Relaxed crystal structures

MnGeN2 (P-4m2), relaxed in r2SCAN+rVV10:
{"group": "P-4m2", "cell": {"a": 3.066, "c": 4.877}, "sites": [["Ge", "1a", 0, 0, 0], ["Mn", "1c", 0.5, 0.5, 0.5], ["N", "2g", 0, 0.5, 0.2196]]}

FeTiN2 (R-3m), relaxed in r2SCAN+rVV10:
{"group": "R-3m", "cell": {"a": 2.996, "c": 14.604}, "sites": [["Ti", "3a", 0, 0, 0], ["Fe", "3b", 0, 0, 0.5], ["N", "6c", 0, 0, 0.2548]]}

FeTiN2 (R-3m), no spin, relaxed in r2SCAN+rVV10:
{"group": "R-3m", "cell": {"a": 2.994, "c": 13.13}, "sites": [["Ti", "3a", 0, 0, 0], ["Fe", "3b", 0, 0, 0.5], ["N", "6c", 0, 0, 0.246]]}

NiTiN2 (R-3m), relaxed in r2SCAN+rVV10:
{"group": "R-3m", "cell": {"a": 3.004, "c": 14.114}, "sites": [["Ti", "3a", 0, 0, 0], ["Ni", "3b", 0, 0, 0.5], ["N", "6c", 0, 0, 0.2538]]}

MnSiN2 (P-4m2), relaxed in r2SCAN+rVV10:
{"group": "P-4m2", "cell": {"a": 2.939, "c": 4.766}, "sites": [["Si", "1a", 0, 0, 0], ["Mn", "1c", 0.5, 0.5, 0.5], ["N", "2g", 0, 0.5, 0.2019]]}

BeTiN2 (P3m1), relaxed in r2SCAN+rVV10:
{"group": "P3m1", "cell": {"a": 2.934, "c": 4.719}, "sites": [["N", "1a", 0, 0, 0], ["Be", "1b", "1/3", "2/3", 0.155], ["N", "1b", "1/3", "2/3", 0.5083], ["Ti", "1c", "2/3", "1/3", 0.7149]]}

MnGeN2 (P-4m2), relaxed in PBEsol:
{"group": "P-4m2", "cell": {"a": 3.038, "c": 4.832}, "sites": [["Ge", "1a", 0, 0, 0], ["Mn", "1c", 0.5, 0.5, 0.5], ["N", "2g", 0, 0.5, 0.2263]]}

MnGeN2 (Pna21), relaxed in PBEsol:
{"group": "Pna2_1", "cell": {"a": 5.37, "b": 6.503, "c": 5.26}, "sites": [["Ge", "4a", 0.076, 0.1243, 0], ["Mn", "4a", 0.0783, 0.6291, 0.005], ["N", "4a", 0.0688, 0.1084, 0.3561], ["N", "4a", 0.094, 0.64, 0.392]]}
